Relaxed structures from a DFT study of LiNbO3 (R3c); LiNbO3-type structure, in uniaxial strain normal to (0001)

They can include metastable forms, forms that only their symmetry keeps from distorting, and reference structures, such as a clean host or a free molecule. Many lattices were held, and may come from another functional.

The crystal (LiNbO3), relaxed in r2SCAN with its uniaxial tensile strain held at 1.2% and no other strain:
{"group": "R3c", "cell": {"a": 5.136, "c": 14.05}, "sites": [["Li", "6a", 0, 0, 0.2827], ["Nb", "6a", 0, 0, 0.5], ["O", "18b", 0.0454, 0.343, 0.0628]]}

The crystal (LiNbO3), relaxed in r2SCAN with its uniaxial tensile strain held at 3% and no other strain:
{"group": "R3c", "cell": {"a": 5.136, "c": 14.3}, "sites": [["Li", "6a", 0, 0, 0.2835], ["Nb", "6a", 0, 0, 0.0001], ["O", "18b", 0.0468, 0.3422, 0.0624]]}

The crystal (LiNbO3), relaxed in r2SCAN with its uniaxial tensile strain held at 6% and no other strain:
{"group": "R3c", "cell": {"a": 5.136, "c": 14.716}, "sites": [["Li", "6a", 0, 0, 0.2849], ["Nb", "6a", 0, 0, 0.0007], ["O", "18b", 0.0488, 0.341, 0.0618]]}

The crystal (LiNbO3), relaxed in r2SCAN with its uniaxial tensile strain held at 9% and no other strain:
{"group": "R3c", "cell": {"a": 5.136, "c": 15.132}, "sites": [["Li", "6a", 0, 0, 0.2855], ["Nb", "6a", 0, 0, 0.0016], ["O", "18b", 0.0502, 0.3399, 0.0613]]}

The crystal (LiNbO3), relaxed in r2SCAN with its uniaxial tensile strain held at 12% and no other strain:
{"group": "R3c", "cell": {"a": 5.136, "c": 15.549}, "sites": [["Li", "6a", 0, 0, 0.2867], ["Nb", "6a", 0, 0, 0.0027], ["O", "18b", 0.0498, 0.3386, 0.0605]]}

The crystal (LiNbO3), relaxed in r2SCAN with its uniaxial tensile strain held at 15% and no other strain:
{"group": "R3c", "cell": {"a": 5.136, "c": 15.965}, "sites": [["Li", "6a", 0, 0, 0.2855], ["Nb", "6a", 0, 0, 0.0044], ["O", "18b", 0.0485, 0.3376, 0.0604]]}

The crystal (LiNbO3), relaxed in r2SCAN with its uniaxial tensile strain held at 18% and no other strain:
{"group": "R3c", "cell": {"a": 5.136, "c": 16.382}, "sites": [["Li", "6a", 0, 0, 0.275], ["Nb", "6a", 0, 0, 0.0082], ["O", "18b", 0.0423, 0.3335, 0.0626]]}

The crystal (LiNbO3), relaxed in r2SCAN with its uniaxial tensile strain held at 21% and no other strain:
{"group": "R3c", "cell": {"a": 5.136, "c": 16.798}, "sites": [["Li", "6a", 0, 0, 0.2664], ["Nb", "6a", 0, 0, 0.0115], ["O", "18b", 0.0026, 0.3744, 0.731]]}

The crystal (LiNbO3), relaxed in r2SCAN with its uniaxial tensile strain held at 16.5% and no other strain:
{"group": "R3c", "cell": {"a": 5.136, "c": 16.174}, "sites": [["Li", "6a", 0, 0, 0.2813], ["Nb", "6a", 0, 0, 0.006], ["O", "18b", 0.0457, 0.3355, 0.0612]]}

The crystal (LiNbO3), relaxed in PBEsol with its uniaxial tensile strain held at 1.2% and no other strain:
{"group": "R3c", "cell": {"a": 5.135, "c": 13.993}, "sites": [["Li", "6a", 0, 0, 0.2822], ["Nb", "6a", 0, 0, 0.4992], ["O", "18b", 0.0478, 0.3435, 0.0632]]}

The crystal (LiNbO3), relaxed in PBEsol with its uniaxial tensile strain held at 3% and no other strain:
{"group": "R3c", "cell": {"a": 5.135, "c": 14.242}, "sites": [["Li", "6a", 0, 0, 0.2831], ["Nb", "6a", 0, 0, 0.4993], ["O", "18b", 0.0495, 0.3427, 0.0629]]}

The crystal (LiNbO3), relaxed in PBEsol with its uniaxial tensile strain held at 6% and no other strain:
{"group": "R3c", "cell": {"a": 5.135, "c": 14.657}, "sites": [["Li", "6a", 0, 0, 0.2848], ["Nb", "6a", 0, 0, 0.4998], ["O", "18b", 0.052, 0.3417, 0.0621]]}

The crystal (LiNbO3), relaxed in PBEsol with its uniaxial tensile strain held at 9% and no other strain:
{"group": "R3c", "cell": {"a": 5.135, "c": 15.072}, "sites": [["Li", "6a", 0, 0, 0.2862], ["Nb", "6a", 0, 0, 0.0006], ["O", "18b", 0.0533, 0.3405, 0.0614]]}

The crystal (LiNbO3), relaxed in PBEsol with its uniaxial tensile strain held at 12% and no other strain:
{"group": "R3c", "cell": {"a": 5.135, "c": 15.487}, "sites": [["Li", "6a", 0, 0, 0.2876], ["Nb", "6a", 0, 0, 0.0017], ["O", "18b", 0.0542, 0.3396, 0.0606]]}

The crystal (LiNbO3), relaxed in PBEsol with its uniaxial tensile strain held at 15% and no other strain:
{"group": "R3c", "cell": {"a": 5.135, "c": 15.902}, "sites": [["Li", "6a", 0, 0, 0.2885], ["Nb", "6a", 0, 0, 0.0028], ["O", "18b", 0.0542, 0.3386, 0.0599]]}

The crystal (LiNbO3), relaxed in PBEsol with its uniaxial tensile strain held at 21% and no other strain:
{"group": "R3c", "cell": {"a": 5.135, "c": 16.731}, "sites": [["Li", "6a", 0, 0, 0.2665], ["Nb", "6a", 0, 0, 0.0109], ["O", "18b", 0.0017, 0.3766, 0.7312]]}

The crystal (LiNbO3), relaxed in PBEsol with its uniaxial tensile strain held at 19.5% and no other strain:
{"group": "R3c", "cell": {"a": 5.135, "c": 16.524}, "sites": [["Li", "6a", 0, 0, 0.2701], ["Nb", "6a", 0, 0, 0.0094], ["O", "18b", 0.0004, 0.3772, 0.7305]]}

The crystal (LiNbO3), relaxed in PBEsol with its uniaxial tensile strain held at 18% and no other strain:
{"group": "R3c", "cell": {"a": 5.135, "c": 16.316}, "sites": [["Li", "6a", 0, 0, 0.2762], ["Nb", "6a", 0, 0, 0.0073], ["O", "18b", 0.0466, 0.3348, 0.0625]]}

The crystal (LiNbO3), relaxed in PBEsol with its uniaxial tensile strain held at 16.5% and no other strain:
{"group": "R3c", "cell": {"a": 5.135, "c": 16.109}, "sites": [["Li", "6a", 0, 0, 0.2851], ["Nb", "6a", 0, 0, 0.0044], ["O", "18b", 0.0516, 0.3373, 0.0605]]}

The crystal (LiNbO3), relaxed in RPBE with its uniaxial tensile strain held at 1.2% and no other strain:
{"group": "R3c", "cell": {"a": 5.25, "c": 14.353}, "sites": [["Li", "6a", 0, 0, 0.2168], ["Nb", "6a", 0, 0, 0.4986], ["O", "18b", 0.0064, 0.3842, 0.2712]]}

The crystal (LiNbO3), relaxed in RPBE with its uniaxial tensile strain held at 3% and no other strain:
{"group": "R3c", "cell": {"a": 5.25, "c": 14.608}, "sites": [["Li", "6a", 0, 0, 0.2156], ["Nb", "6a", 0, 0, 0.4983], ["O", "18b", 0.0057, 0.3852, 0.2717]]}

The crystal (LiNbO3), relaxed in RPBE with its uniaxial tensile strain held at 6% and no other strain:
{"group": "R3c", "cell": {"a": 5.25, "c": 15.033}, "sites": [["Li", "6a", 0, 0, 0.2138], ["Nb", "6a", 0, 0, 0.4976], ["O", "18b", 0.0046, 0.3865, 0.2725]]}

The crystal (LiNbO3), relaxed in RPBE with its uniaxial tensile strain held at 9% and no other strain:
{"group": "R3c", "cell": {"a": 5.25, "c": 15.459}, "sites": [["Li", "6a", 0, 0, 0.2119], ["Nb", "6a", 0, 0, 0.4967], ["O", "18b", 0.0035, 0.3868, 0.2735]]}

The crystal (LiNbO3), relaxed in RPBE with its uniaxial tensile strain held at 12% and no other strain:
{"group": "R3c", "cell": {"a": 5.25, "c": 15.884}, "sites": [["Li", "6a", 0, 0, 0.2102], ["Nb", "6a", 0, 0, 0.4958], ["O", "18b", 0.0024, 0.3861, 0.2743]]}

The crystal (LiNbO3), relaxed in RPBE with its uniaxial tensile strain held at 15% and no other strain:
{"group": "R3c", "cell": {"a": 5.25, "c": 16.31}, "sites": [["Li", "6a", 0, 0, 0.2098], ["Nb", "6a", 0, 0, 0.4945], ["O", "18b", 0.0011, 0.3845, 0.2749]]}

The crystal (LiNbO3), relaxed in RPBE with its uniaxial tensile strain held at 18% and no other strain:
{"group": "R3c", "cell": {"a": 5.25, "c": 16.735}, "sites": [["Li", "6a", 0, 0, 0.2346], ["Nb", "6a", 0, 0, 0.4873], ["O", "18b", 0.0425, 0.3401, 0.6023]]}

The crystal (LiNbO3), relaxed in RPBE with its uniaxial tensile strain held at 16.5% and no other strain:
{"group": "R3c", "cell": {"a": 5.25, "c": 16.523}, "sites": [["Li", "6a", 0, 0, 0.2308], ["Nb", "6a", 0, 0, 0.4889], ["O", "18b", 0.0437, 0.3385, 0.6031]]}

The crystal (LiNbO3), relaxed in RPBE with its uniaxial tensile strain held at 15.75% and no other strain:
{"group": "R3c", "cell": {"a": 5.25, "c": 16.416}, "sites": [["Li", "6a", 0, 0, 0.2281], ["Nb", "6a", 0, 0, 0.4898], ["O", "18b", 0.0442, 0.3375, 0.6037]]}

The crystal (LiNbO3), relaxed in RPBE with its uniaxial tensile strain held at 15.37% and no other strain:
{"group": "R3c", "cell": {"a": 5.25, "c": 16.362}, "sites": [["Li", "6a", 0, 0, 0.2263], ["Nb", "6a", 0, 0, 0.4904], ["O", "18b", 0.0444, 0.3368, 0.6041]]}

The crystal (LiNbO3), relaxed in RPBE with its uniaxial tensile strain held at 15% and no other strain:
{"group": "R3c", "cell": {"a": 5.25, "c": 16.31}, "sites": [["Li", "6a", 0, 0, 0.2261], ["Nb", "6a", 0, 0, 0.4906], ["O", "18b", 0.0449, 0.3364, 0.6041]]}

The crystal (LiNbO3), relaxed in RPBE with its uniaxial tensile strain held at 13.5% and no other strain:
{"group": "R3c", "cell": {"a": 5.25, "c": 16.097}, "sites": [["Li", "6a", 0, 0, 0.2097], ["Nb", "6a", 0, 0, 0.4952], ["O", "18b", 0.0018, 0.3855, 0.2747]]}
